Relaxed structures: P21 HfZrO4(001) [ferroelectric hafnia (100)] on R-3m CdCN2(01-12)

2 cells of HfZrO4(001) on 3 of CdCN2(01-12), with [100] along [01-1-1]; the film is strained by +4.7% and +4.6% in the plane and −2.9% along its normal. The learned potential PET-MAD placed the film on the substrate, for up to three pairs of terminations. DFT then relaxed up to 6 Å on each side of the interface, with the rest of the substrate held and the rest of the film rigid, and the same atoms of each slab alone.

The interface (21 C, 21 Cd, 16 Hf, 42 N, 64 O and 16 Zr atoms), relaxed in r2SCAN+rVV10:
180
Lattice="0 5.2726 0 -10.5986 0 0 0 0 53.76" pbc="T T F"
N -8.829 1.879 7.26
N -5.296 1.879 7.26
N -1.763 1.879 7.26
C -8.829 0.704 7.572
C -5.296 0.704 7.572
C -1.764 0.704 7.572
Cd -10.595 3.27 7.659
Cd -7.062 3.27 7.659
Cd -3.53 3.27 7.659
N -8.83 4.783 7.91
N -5.297 4.783 7.91
N -1.764 4.783 7.91
N -7.067 3.132 10.011
N -3.534 3.132 10.011
N -0.001 3.132 10.011
Cd -8.833 4.621 10.348
Cd -5.3 4.621 10.348
Cd -1.768 4.621 10.348
C -7.066 1.978 10.419
C -3.533 1.978 10.419
C 0 1.978 10.419
N -7.065 0.822 10.826
N -3.532 0.822 10.826
N 0.001 0.822 10.826
N -8.832 4.309 12.709
N -5.299 4.309 12.709
N -1.766 4.309 12.709
Cd -7.066 0.538 13.185
Cd -3.533 0.538 13.185
Cd 0 0.538 13.185
C -8.832 3.175 13.185
C -5.299 3.175 13.185
C -1.766 3.175 13.185
N -8.832 2.04 13.661
N -5.299 2.04 13.661
N -1.766 2.04 13.661
N -7.066 0.22 15.53
N -3.533 0.22 15.53
N 0 0.22 15.53
Cd -8.832 1.722 16.006
Cd -5.299 1.722 16.006
Cd -1.766 1.722 16.006
C -7.066 4.358 16.006
C -3.533 4.358 16.006
C 0 4.358 16.006
N -7.066 3.224 16.482
N -3.533 3.224 16.482
N 0 3.224 16.482
N -8.832 1.403 18.352
N -5.299 1.403 18.352
N -1.766 1.403 18.352
C -8.832 0.269 18.828
C -5.299 0.269 18.828
C -1.766 0.269 18.828
Cd -7.066 2.905 18.828
Cd -3.533 2.905 18.828
Cd 0 2.905 18.828
N -8.832 4.407 19.303
N -5.299 4.407 19.303
N -1.766 4.407 19.303
N -10.597 2.553 21.155
N -7.051 2.581 21.166
N -3.569 2.601 21.154
C -3.498 1.457 21.585
Cd -8.831 4.068 21.649
Cd -1.74 4.076 21.579
Cd -5.325 4.158 21.648
C -7.123 1.455 21.651
C 0.001 1.483 21.752
N -3.424 0.309 22.018
N -7.192 0.33 22.139
N -0.001 0.395 22.328
N -1.8 3.662 23.825
N -9.033 3.486 23.884
N -5.38 3.926 23.979
C -5.23 2.703 24.166
N -5.088 1.519 24.296
Cd -3.46 0.008 24.364
C -8.81 2.493 24.536
C -1.806 2.683 24.538
Cd -10.54 5.168 24.55
Cd -6.979 0.052 24.581
N -8.578 1.502 25.269
N -1.821 1.751 25.369
O -3.475 4.136 26.391
O -0.633 4.343 26.513
O -8.241 3.949 26.563
O -6.076 0.88 26.757
Hf -2.118 2.954 27.224
Hf -7.418 2.306 27.306
Hf -4.68 5.124 27.67
Hf -9.722 4.55 27.791
O -3.349 1.41 28.095
O -8.681 1.045 28.206
O -5.941 3.483 28.348
O -0.537 3.067 28.702
O -3.117 3.814 28.982
O -8.467 3.428 29.074
O -0.129 0.335 29.344
O -5.424 0.559 29.458
Zr -9.537 1.841 30.114
Zr -4.069 1.983 30.065
Zr -6.857 4.394 30.083
Zr -1.528 4.393 30.149
O -2.427 0.921 30.745
O -7.797 0.849 30.768
O -5.486 3.299 31.171
O -0.199 3.275 31.3
O -8.123 3.293 31.539
O -2.864 3.277 31.516
O -10.339 0.789 31.947
O -5.04 0.789 31.947
Hf -6.894 1.849 32.484
Hf -1.595 1.849 32.484
Hf -9.55 4.319 32.798
Hf -4.25 4.319 32.798
O -7.698 0.123 33.332
O -2.399 0.123 33.332
O -5.565 2.908 33.817
O -0.265 2.908 33.817
O -8.218 2.923 33.991
O -2.919 2.923 33.991
O -10.336 0.101 34.481
O -5.037 0.101 34.481
Zr -6.908 4.337 35.034
Zr -1.609 4.337 35.034
Zr -9.556 1.845 35.34
Zr -4.257 1.845 35.34
O -7.662 0.827 35.883
O -2.363 0.827 35.883
O -5.548 3.269 36.384
O -0.248 3.269 36.384
O -8.199 3.28 36.56
O -2.9 3.28 36.56
O -10.339 0.788 37.041
O -5.04 0.788 37.041
Hf -6.894 1.848 37.578
Hf -1.595 1.848 37.578
Hf -9.55 4.317 37.892
Hf -4.25 4.317 37.892
O -7.698 0.121 38.426
O -2.399 0.121 38.426
O -5.565 2.907 38.911
O -0.265 2.907 38.911
O -8.218 2.922 39.086
O -2.919 2.922 39.086
O -10.336 0.1 39.575
O -5.037 0.1 39.575
Zr -6.908 4.335 40.128
Zr -1.609 4.335 40.128
Zr -9.556 1.844 40.434
Zr -4.257 1.844 40.434
O -7.662 0.826 40.977
O -2.363 0.826 40.977
O -5.534 3.234 41.373
O -0.235 3.234 41.373
O -8.22 3.267 41.814
O -2.921 3.267 41.814
O -10.482 0.777 42.117
O -5.183 0.777 42.117
Hf -6.809 1.826 42.759
Hf -1.51 1.826 42.759
Hf -9.605 4.367 42.891
Hf -4.306 4.367 42.891
O -8.235 0.557 43.528
O -2.936 0.557 43.528
O -5.909 3.452 43.801
O -0.609 3.452 43.801
O -6.113 1.113 44.737
O -0.814 1.113 44.737
O -8.851 3.676 44.738
O -3.551 3.676 44.738
Zr -7.627 5.199 45.475
Zr -2.328 5.199 45.475
Zr -10.366 2.606 45.612
Zr -5.066 2.606 45.612
O -8.909 1.185 46.291
O -3.61 1.185 46.291
O -6.321 3.872 46.462
O -1.022 3.872 46.462

The strained slab of P21 HfZrO4(001) [ferroelectric hafnia (100)] alone (16 Hf, 64 O and 16 Zr atoms), relaxed in r2SCAN+rVV10:
96
Lattice="0 5.2726 0 -10.5986 0 0 0 0 33.6" pbc="T T F"
O -8.546 3.408 6.838
O -3.708 3.997 6.776
O -6.031 1.073 6.93
O -0.853 4.309 7.007
Hf -2.291 3.092 7.703
Hf -7.34 2.278 7.826
Hf -4.776 5.239 7.899
Hf -9.795 4.396 8.066
O -3.359 1.402 8.444
O -8.588 0.836 8.506
O -5.991 3.647 8.687
O -0.501 2.994 9.156
O -3.095 3.854 9.387
O -8.452 3.356 9.454
O -0.096 0.287 9.682
O -5.535 0.711 9.725
Zr -9.579 1.814 10.446
Zr -6.9 4.443 10.436
Zr -4.086 1.96 10.455
Zr -1.473 4.402 10.552
O -7.812 0.881 11.146
O -2.425 0.921 11.11
O -5.472 3.338 11.502
O -0.18 3.277 11.696
O -8.096 3.343 11.918
O -2.857 3.281 11.888
O -10.34 0.805 12.306
O -5.041 0.805 12.306
Hf -6.895 1.864 12.843
Hf -1.596 1.864 12.843
Hf -9.551 4.334 13.158
Hf -4.251 4.334 13.158
O -7.699 0.138 13.692
O -2.4 0.138 13.692
O -5.566 2.923 14.177
O -0.266 2.923 14.177
O -8.219 2.939 14.351
O -2.92 2.939 14.351
O -10.337 0.116 14.841
O -5.037 0.116 14.841
Zr -6.909 4.352 15.394
Zr -1.609 4.352 15.394
Zr -9.557 1.861 15.7
Zr -4.258 1.861 15.7
O -7.663 0.843 16.243
O -2.364 0.843 16.243
O -5.548 3.284 16.743
O -0.249 3.284 16.743
O -8.2 3.296 16.919
O -2.901 3.296 16.919
O -10.34 0.803 17.4
O -5.041 0.803 17.4
Hf -6.895 1.863 17.938
Hf -1.596 1.863 17.938
Hf -9.551 4.332 18.252
Hf -4.251 4.332 18.252
O -7.699 0.137 18.786
O -2.4 0.137 18.786
O -5.566 2.922 19.271
O -0.266 2.922 19.271
O -8.219 2.937 19.445
O -2.92 2.937 19.445
O -10.337 0.115 19.935
O -5.037 0.115 19.935
Zr -6.909 4.351 20.488
Zr -1.609 4.351 20.488
Zr -9.557 1.859 20.794
Zr -4.258 1.859 20.794
O -7.663 0.841 21.337
O -2.364 0.841 21.337
O -5.535 3.249 21.733
O -0.236 3.249 21.733
O -8.221 3.282 22.174
O -2.922 3.282 22.174
O -10.483 0.792 22.477
O -5.184 0.792 22.477
Hf -6.81 1.841 23.119
Hf -1.51 1.841 23.119
Hf -9.606 4.382 23.25
Hf -4.306 4.382 23.25
O -8.236 0.572 23.887
O -2.937 0.572 23.887
O -5.909 3.467 24.161
O -0.61 3.467 24.161
O -6.114 1.129 25.096
O -0.815 1.129 25.096
O -8.852 3.691 25.098
O -3.552 3.691 25.098
Zr -7.628 5.214 25.834
Zr -2.328 5.214 25.834
Zr -10.367 2.621 25.971
Zr -5.067 2.621 25.971
O -8.91 1.2 26.651
O -3.611 1.2 26.651
O -6.322 3.887 26.822
O -1.023 3.887 26.822

The interface (21 C, 21 Cd, 16 Hf, 42 N, 64 O and 16 Zr atoms), relaxed in r2SCAN+rVV10:
180
Lattice="0 5.2726 0 -10.5986 0 0 0 0 53.76" pbc="T T F"
N -8.829 1.879 7.176
N -5.296 1.879 7.176
N -1.763 1.879 7.176
C -8.829 0.704 7.488
C -5.296 0.704 7.488
C -1.764 0.704 7.488
Cd -10.595 3.27 7.574
Cd -7.062 3.27 7.574
Cd -3.53 3.27 7.574
N -8.83 4.783 7.825
N -5.297 4.783 7.825
N -1.764 4.783 7.825
N -7.067 3.132 9.927
N -3.534 3.132 9.927
N -0.001 3.132 9.927
C -7.066 1.978 10.335
C -3.533 1.978 10.335
C 0 1.978 10.335
Cd -8.833 4.621 10.264
Cd -5.3 4.621 10.264
Cd -1.768 4.621 10.264
N -7.065 0.822 10.742
N -3.532 0.822 10.742
N 0.001 0.822 10.742
N -8.832 4.309 12.624
N -5.299 4.309 12.624
N -1.766 4.309 12.624
Cd -7.066 0.538 13.1
Cd -3.533 0.538 13.1
Cd 0 0.538 13.1
C -8.832 3.175 13.1
C -5.299 3.175 13.1
C -1.766 3.175 13.1
N -8.832 2.04 13.576
N -5.299 2.04 13.576
N -1.766 2.04 13.576
N -7.066 0.22 15.446
N -3.533 0.22 15.446
N 0 0.22 15.446
Cd -8.832 1.722 15.921
Cd -5.299 1.722 15.921
Cd -1.766 1.722 15.921
C -7.066 4.358 15.921
C -3.533 4.358 15.921
C 0 4.358 15.921
N -7.066 3.224 16.397
N -3.533 3.224 16.397
N 0 3.224 16.397
N -8.832 1.403 18.267
N -5.299 1.403 18.267
N -1.766 1.403 18.267
C -8.832 0.269 18.743
C -5.299 0.269 18.743
C -1.766 0.269 18.743
Cd -7.066 2.905 18.743
Cd -3.533 2.905 18.743
Cd 0 2.905 18.743
N -8.832 4.407 19.219
N -5.299 4.407 19.219
N -1.766 4.407 19.219
N -7.052 2.564 21.091
N -3.527 2.588 21.117
N -0.014 2.656 21.067
C -7.007 1.421 21.537
C -0.036 1.494 21.455
Cd -8.808 4.119 21.523
Cd -1.805 4.121 21.541
Cd -5.278 4.054 21.607
C -3.544 1.489 21.669
N -0.055 0.334 21.847
N -6.968 0.278 21.984
N -3.56 0.385 22.209
N -8.886 3.887 23.834
N -1.718 3.931 23.892
N -5.232 3.593 23.987
C -8.875 2.676 24.116
Cd -10.576 0.128 24.155
Cd -7.107 5.208 24.349
N -8.838 1.502 24.371
Cd -3.543 0.029 24.525
C -5.332 2.497 24.516
C -1.537 2.854 24.453
N -1.401 1.779 25.02
N -5.446 1.383 25.064
O -2.565 0.096 26.542
O -7.556 0.03 26.566
O -10.301 3.022 26.887
O -5.038 3.136 27.028
Zr -1.143 1.53 27.289
Zr -6.31 1.487 27.364
Zr -8.929 4.203 27.688
Zr -3.651 4.245 27.83
O -10.312 0.422 28.287
O -7.563 2.774 28.293
O -2.229 2.828 28.345
O -4.933 0.53 28.499
O -7.44 0.4 29.185
O -2.148 0.415 29.16
O -9.626 3.507 29.559
O -4.337 3.501 29.658
Hf -0.513 4.858 30.112
Hf -8.295 2.083 30.249
Hf -5.832 4.867 30.191
Hf -2.992 2.075 30.289
O -6.662 3.124 30.909
O -1.346 3.144 30.908
O -9.736 0.696 31.21
O -4.426 0.68 31.286
O -1.727 0.7 31.635
O -7.032 0.695 31.651
O -9.138 3.104 32.058
O -3.839 3.104 32.058
Zr -5.71 2.067 32.611
Zr -0.411 2.067 32.611
Zr -8.359 4.848 32.917
Zr -3.059 4.848 32.917
O -6.464 3.83 33.46
O -1.165 3.83 33.46
O -9.649 0.999 33.961
O -4.35 0.999 33.961
O -7.001 1.011 34.137
O -1.702 1.011 34.137
O -9.141 3.791 34.618
O -3.842 3.791 34.618
Hf -5.696 4.851 35.155
Hf -0.397 4.851 35.155
Hf -8.352 2.048 35.469
Hf -3.053 2.048 35.469
O -6.5 3.124 36.003
O -1.201 3.124 36.003
O -9.666 0.637 36.488
O -4.367 0.637 36.488
O -7.02 0.653 36.663
O -1.721 0.653 36.663
O -9.138 3.103 37.153
O -3.839 3.103 37.153
Zr -5.71 2.066 37.705
Zr -0.411 2.066 37.705
Zr -8.359 4.847 38.011
Zr -3.059 4.847 38.011
O -6.464 3.829 38.554
O -1.165 3.829 38.554
O -9.649 0.998 39.055
O -4.35 0.998 39.055
O -7.001 1.01 39.231
O -1.702 1.01 39.231
O -9.141 3.79 39.712
O -3.842 3.79 39.712
Hf -5.696 4.85 40.249
Hf -0.397 4.85 40.249
Hf -8.352 2.047 40.564
Hf -3.053 2.047 40.564
O -6.5 3.123 41.098
O -1.201 3.123 41.098
O -9.638 0.655 41.485
O -4.338 0.655 41.485
O -7.02 0.651 41.914
O -1.721 0.651 41.914
O -9.264 3.091 42.243
O -3.965 3.091 42.243
Zr -5.61 2.069 42.89
Zr -0.311 2.069 42.89
Zr -8.386 4.79 43.006
Zr -3.087 4.79 43.006
O -7.035 3.328 43.686
O -1.736 3.328 43.686
O -9.976 0.45 43.921
O -4.677 0.45 43.921
O -7.671 0.163 44.915
O -2.372 0.163 44.915
O -10.257 2.738 44.922
O -4.958 2.738 44.922
Hf -6.478 3.903 45.637
Hf -1.178 3.903 45.637
Hf -9.2 1.234 45.744
Hf -3.9 1.234 45.744
O -7.773 2.635 46.424
O -2.474 2.635 46.424
O -10.475 5.234 46.567
O -5.176 5.234 46.567

The strained slab of P21 HfZrO4(001) [ferroelectric hafnia (100)] alone (16 Hf, 64 O and 16 Zr atoms), relaxed in r2SCAN+rVV10:
96
Lattice="0 5.2726 0 -10.5986 0 0 0 0 33.6" pbc="T T F"
O -7.792 0.026 6.814
O -2.493 0.026 6.814
O -10.386 2.716 6.997
O -5.087 2.716 6.997
Zr -6.537 1.289 7.662
Zr -1.238 1.289 7.662
Zr -9.099 3.975 7.795
Zr -3.8 3.975 7.795
O -10.318 0.224 8.541
O -5.019 0.223 8.541
O -7.596 2.778 8.535
O -2.297 2.778 8.534
O -7.367 0.451 9.475
O -2.067 0.451 9.475
O -9.703 3.352 9.742
O -4.404 3.352 9.742
Hf -5.761 4.811 10.389
Hf -0.462 4.811 10.389
Hf -8.273 2.08 10.507
Hf -2.974 2.081 10.507
O -6.654 3.133 11.156
O -1.355 3.134 11.156
O -9.685 0.653 11.46
O -4.386 0.653 11.46
O -6.996 0.681 11.899
O -1.697 0.681 11.899
O -9.135 3.1 12.284
O -3.836 3.1 12.284
Zr -5.707 2.063 12.837
Zr -0.408 2.063 12.837
Zr -8.356 4.844 13.143
Zr -3.056 4.844 13.143
O -6.461 3.826 13.686
O -1.162 3.826 13.686
O -9.646 0.995 14.187
O -4.347 0.995 14.187
O -6.998 1.007 14.363
O -1.699 1.007 14.363
O -9.138 3.787 14.844
O -3.839 3.787 14.844
Hf -5.693 4.847 15.381
Hf -0.394 4.847 15.381
Hf -8.349 2.044 15.696
Hf -3.05 2.044 15.696
O -6.497 3.12 16.23
O -1.198 3.12 16.23
O -9.663 0.633 16.714
O -4.364 0.633 16.714
O -7.017 0.649 16.889
O -1.718 0.649 16.889
O -9.135 3.099 17.379
O -3.836 3.099 17.379
Zr -5.707 2.062 17.932
Zr -0.408 2.062 17.932
Zr -8.356 4.843 18.238
Zr -3.056 4.843 18.238
O -6.461 3.825 18.781
O -1.162 3.825 18.781
O -9.646 0.994 19.281
O -4.347 0.994 19.281
O -6.998 1.006 19.457
O -1.699 1.006 19.457
O -9.138 3.786 19.938
O -3.839 3.786 19.938
Hf -5.693 4.846 20.476
Hf -0.394 4.846 20.476
Hf -8.349 2.042 20.79
Hf -3.05 2.042 20.79
O -6.497 3.119 21.324
O -1.198 3.119 21.324
O -9.635 0.651 21.711
O -4.336 0.651 21.711
O -7.017 0.647 22.14
O -1.718 0.647 22.14
O -9.262 3.087 22.47
O -3.962 3.087 22.47
Zr -5.607 2.065 23.116
Zr -0.308 2.065 23.116
Zr -8.383 4.786 23.232
Zr -3.084 4.786 23.232
O -7.032 3.324 23.913
O -1.733 3.324 23.913
O -9.973 0.446 24.147
O -4.674 0.446 24.147
O -7.669 0.159 25.141
O -2.369 0.159 25.141
O -10.254 2.733 25.148
O -4.955 2.733 25.148
Hf -6.475 3.899 25.863
Hf -1.175 3.899 25.863
Hf -9.197 1.23 25.97
Hf -3.897 1.23 25.97
O -7.77 2.63 26.65
O -2.471 2.63 26.65
O -10.472 5.23 26.793
O -5.173 5.23 26.793
